Relaxed structures: P-4m2 InGaAs2(100) [zincblende (110)] on I4/mmm Ba2SnO4(001)

2 cells of InGaAs2(100) on 3 of Ba2SnO4(001), with [010] along [010]; the film is strained by +4.8% and +0.4% in the plane and −1.8% along its normal. The learned potential PET-MAD placed the film on the substrate, for up to three pairs of terminations. DFT then relaxed up to 6 Å on each side of the interface, with the rest of the substrate held and the rest of the film rigid, and the same atoms of each slab alone.

The interface (24 As, 18 Ba, 12 Ga, 12 In, 36 O and 9 Sn atoms), relaxed in r2SCAN+rVV10:
111
Lattice="4.1438 0 0 0 12.4314 0 0 0 56" pbc="T T F"
O 4.139 0.004 6.649
O 4.139 4.147 6.649
O 4.139 8.291 6.649
Ba 2.072 2.072 6.746
Ba 2.072 6.216 6.746
Ba 2.072 10.36 6.746
O 2.069 0.001 8.69
Sn 4.14 0.001 8.688
O 4.142 2.074 8.691
O 2.069 4.144 8.69
Sn 4.14 4.145 8.688
O 4.142 6.217 8.691
O 2.069 8.288 8.69
Sn 4.14 8.289 8.688
O 4.142 10.361 8.691
Ba 2.067 2.071 10.633
Ba 2.067 6.215 10.633
Ba 2.067 10.359 10.633
O 4.143 0.005 10.757
O 4.143 4.149 10.757
O 4.143 8.293 10.757
O 2.072 2.072 13.253
O 2.072 6.216 13.253
O 2.072 10.36 13.253
Ba 0 0 13.378
Ba 0 4.144 13.378
Ba 0 8.288 13.378
O 2.072 0 15.324
O 0 2.072 15.324
Sn 2.072 2.072 15.324
O 2.072 4.144 15.324
O 0 6.216 15.324
Sn 2.072 6.216 15.324
O 2.072 8.288 15.324
O 0 10.36 15.324
Sn 2.072 10.36 15.324
Ba 0 0 17.27
Ba 0 4.144 17.27
Ba 0 8.288 17.27
O 2.072 2.072 17.395
O 2.072 6.216 17.395
O 2.072 10.36 17.395
O 0.002 4.016 19.85
O 0.002 8.409 19.858
Ba 2.074 2.015 20.041
Ba 2.074 6.235 19.972
O 0.002 12.425 20.014
Ba 2.074 10.407 20.057
O 0.002 6.224 21.755
O 2.074 4.148 21.851
Sn 0.002 4.161 21.886
Sn 0.002 8.296 21.907
O 2.074 8.309 21.893
O 0.002 2.032 22.086
O 0.002 10.384 22.09
Sn 0.002 12.411 22.116
O 2.074 12.429 22.185
Ba 2.074 6.23 23.842
Ba 2.074 2.291 23.88
O 0.002 4.263 23.9
O 0.002 8.192 23.91
Ba 2.074 10.156 24.05
O 0.002 12.277 24.346
In 0.003 0.21 26.489
As 2.075 7.843 26.803
As 2.075 1.708 26.93
In 0.003 6.426 27.397
As 0.002 10.713 28.546
Ga 2.074 9.3 28.805
As 0.002 4.346 28.91
Ga 2.074 2.929 28.983
In 0.001 12.276 30.736
In 0.001 6.173 30.888
As 2.073 7.845 30.855
As 2.073 1.502 30.955
Ga 2.073 3.03 32.888
As 0.002 4.453 32.886
Ga 2.073 9.246 32.888
As 0.002 10.669 32.886
As 2.073 1.579 34.914
In 0 6.141 34.913
As 2.073 7.795 34.914
In 0 12.357 34.913
Ga 2.073 3.03 36.941
As 0.002 4.453 36.939
Ga 2.073 9.246 36.941
As 0.002 10.669 36.939
As 2.073 1.579 38.968
In 0 6.141 38.966
As 2.073 7.795 38.968
In 0 12.357 38.966
Ga 2.073 3.03 40.995
As 0.002 4.453 40.993
Ga 2.073 9.246 40.995
As 0.002 10.669 40.993
As 2.073 1.579 43.021
In 0 6.141 43.02
As 2.073 7.795 43.021
In 0 12.357 43.02
Ga 2.077 3.044 45.02
Ga 2.077 9.259 45.02
As 0.005 4.477 45.076
As 0.005 10.693 45.076
As 2.081 1.556 47.028
As 2.081 7.771 47.028
In 0.01 6.118 47.201
In 0.01 12.334 47.201
Ga 2.077 3.421 48.603
Ga 2.077 9.637 48.603
As 0.007 4.539 49.355
As 0.007 10.755 49.355

The strained slab of P-4m2 InGaAs2(100) [zincblende (110)] alone (24 As, 12 Ga and 12 In atoms), relaxed in r2SCAN+rVV10:
48
Lattice="4.1438 0 0 0 12.4314 0 0 0 35.84" pbc="T T F"
As 2.074 1.777 6.565
As 2.072 7.992 6.564
In 0.001 0.36 7.211
In 4.143 6.575 7.215
Ga 2.075 3.036 8.695
As 0.003 4.455 8.734
Ga 2.075 9.253 8.69
As 0.003 10.671 8.729
As 2.072 1.621 10.772
In 4.141 6.162 10.8
As 2.07 7.838 10.773
In 4.143 12.376 10.797
Ga 2.067 3.038 12.809
As 4.14 4.461 12.807
Ga 2.067 9.253 12.809
As 4.14 10.677 12.807
As 2.067 1.586 14.835
In 4.138 6.149 14.834
As 2.067 7.802 14.835
In 4.138 12.364 14.834
Ga 2.067 3.038 16.862
As 4.14 4.461 16.861
Ga 2.067 9.253 16.862
As 4.14 10.677 16.861
As 2.067 1.586 18.889
In 4.138 6.149 18.887
As 2.067 7.802 18.889
In 4.138 12.364 18.887
Ga 2.067 3.038 20.916
As 4.14 4.461 20.914
Ga 2.067 9.253 20.916
As 4.14 10.677 20.914
As 2.067 1.586 22.942
In 4.138 6.149 22.941
As 2.067 7.802 22.942
In 4.138 12.364 22.941
Ga 2.071 3.051 24.941
Ga 2.071 9.267 24.941
As 0 4.484 24.998
As 0 10.7 24.998
As 2.075 1.563 26.949
As 2.075 7.779 26.949
In 0.005 6.125 27.122
In 0.005 12.341 27.122
Ga 2.071 3.428 28.524
Ga 2.071 9.644 28.524
As 0.002 4.547 29.276
As 0.002 10.762 29.276

The interface (24 As, 18 Ba, 12 Ga, 12 In, 36 O and 9 Sn atoms), relaxed in r2SCAN+rVV10:
111
Lattice="4.1438 0 0 0 12.4314 0 0 0 57.6" pbc="T T F"
O 4.139 0.004 7.199
O 4.139 4.147 7.199
O 4.139 8.291 7.199
Ba 2.072 2.072 7.296
Ba 2.072 6.216 7.296
Ba 2.072 10.36 7.296
O 2.069 0.001 9.24
Sn 4.14 0.001 9.238
O 4.142 2.074 9.241
O 2.069 4.144 9.24
Sn 4.14 4.145 9.238
O 4.142 6.217 9.241
O 2.069 8.288 9.24
Sn 4.14 8.289 9.238
O 4.142 10.361 9.241
Ba 2.067 2.071 11.183
Ba 2.067 6.215 11.183
Ba 2.067 10.359 11.183
O 4.143 0.005 11.307
O 4.143 4.149 11.307
O 4.143 8.293 11.307
O 2.072 2.072 13.803
O 2.072 6.216 13.803
O 2.072 10.36 13.803
Ba 0 0 13.928
Ba 0 4.144 13.928
Ba 0 8.288 13.928
O 2.072 0 15.874
O 0 2.072 15.874
Sn 2.072 2.072 15.874
O 2.072 4.144 15.874
O 0 6.216 15.874
Sn 2.072 6.216 15.874
O 2.072 8.288 15.874
O 0 10.36 15.874
Sn 2.072 10.36 15.874
Ba 0 0 17.82
Ba 0 4.144 17.82
Ba 0 8.288 17.82
O 2.072 2.072 17.945
O 2.072 6.216 17.945
O 2.072 10.36 17.945
O 0.003 4.122 20.438
O 0.003 8.305 20.444
O 0.003 12.428 20.472
Ba 2.074 2.056 20.573
Ba 2.074 6.219 20.559
Ba 2.074 10.366 20.58
O 0.003 2.066 22.536
Sn 0.003 4.145 22.504
O 2.075 4.144 22.491
O 0.003 6.216 22.476
Sn 0.003 8.287 22.514
O 2.075 8.289 22.511
O 0.003 10.357 22.541
O 2.075 12.424 22.546
Sn 0.003 12.421 22.553
Ba 2.075 2.101 24.433
Ba 2.075 6.207 24.427
O 0.003 4.18 24.546
Ba 2.074 10.328 24.496
O 0.004 8.265 24.554
O 0.004 12.402 24.61
As 2.083 7.773 27.638
As 2.083 1.483 27.751
Ga 0.011 0.344 28.374
Ga 0.011 6.643 28.375
In 2.083 3.109 29.845
In 2.083 9.284 29.838
As 0.011 4.761 29.957
As 0.011 10.928 29.977
As 2.083 1.438 31.936
As 2.083 7.643 31.941
Ga 0.011 0.007 31.989
Ga 0.011 6.218 31.991
In 2.082 3.105 33.992
As 0.011 4.759 33.993
In 2.082 9.321 33.992
As 0.011 10.974 33.993
As 2.084 1.417 36.018
Ga 0.011 6.21 36.02
As 2.084 7.633 36.018
Ga 0.011 12.426 36.02
In 2.082 3.105 38.045
As 0.011 4.759 38.046
In 2.082 9.321 38.045
As 0.011 10.974 38.046
As 2.084 1.417 40.072
Ga 0.011 6.21 40.073
As 2.084 7.633 40.072
Ga 0.011 12.426 40.073
In 2.082 3.105 42.099
As 0.011 4.759 42.1
In 2.082 9.321 42.099
As 0.011 10.974 42.1
As 2.084 1.417 44.125
Ga 0.011 6.21 44.127
As 2.084 7.633 44.125
Ga 0.011 12.426 44.127
In 2.086 3.119 46.134
In 2.086 9.335 46.134
As 0.015 4.793 46.163
As 0.015 11.009 46.163
As 2.092 1.41 48.201
Ga 0.021 6.211 48.241
As 2.092 7.626 48.201
Ga 0.021 12.427 48.241
In 2.088 3.533 49.718
In 2.088 9.749 49.718
As 0.017 4.948 50.367
As 0.017 11.164 50.367

The strained slab of P-4m2 InGaAs2(100) [zincblende (110)] alone (24 As, 12 Ga and 12 In atoms), relaxed in r2SCAN+rVV10:
48
Lattice="4.1438 0 0 0 12.4314 0 0 0 35.84" pbc="T T F"
As 2.082 1.509 6.566
As 2.082 7.724 6.566
Ga 0.01 0.403 7.332
Ga 0.01 6.619 7.332
In 2.082 3.085 8.719
In 2.082 9.301 8.719
As 0.01 4.732 8.891
As 0.01 10.948 8.891
As 2.08 1.442 10.838
As 2.08 7.658 10.838
Ga 0.009 0.012 10.903
Ga 0.009 6.228 10.903
In 2.077 3.111 12.899
As 0.006 4.765 12.9
In 2.077 9.327 12.899
As 0.006 10.98 12.9
Ga 0.006 0 14.928
As 2.079 1.423 14.926
Ga 0.006 6.216 14.928
As 2.079 7.639 14.926
In 2.077 3.111 16.953
As 0.006 4.765 16.954
In 2.077 9.327 16.953
As 0.006 10.98 16.954
Ga 0.006 0 18.981
As 2.079 1.423 18.979
Ga 0.006 6.216 18.981
As 2.079 7.639 18.979
In 2.077 3.111 21.006
As 0.006 4.765 21.008
In 2.077 9.327 21.006
As 0.006 10.98 21.008
Ga 0.006 0 23.035
As 2.079 1.423 23.033
Ga 0.006 6.216 23.035
As 2.079 7.639 23.033
In 2.081 3.125 25.042
In 2.081 9.341 25.042
As 0.01 4.799 25.07
As 0.01 11.015 25.07
Ga 0.016 0.001 27.148
As 2.087 1.416 27.108
Ga 0.016 6.217 27.148
As 2.087 7.632 27.108
In 2.083 3.539 28.626
In 2.083 9.755 28.626
As 0.012 4.954 29.275
As 0.012 11.17 29.275
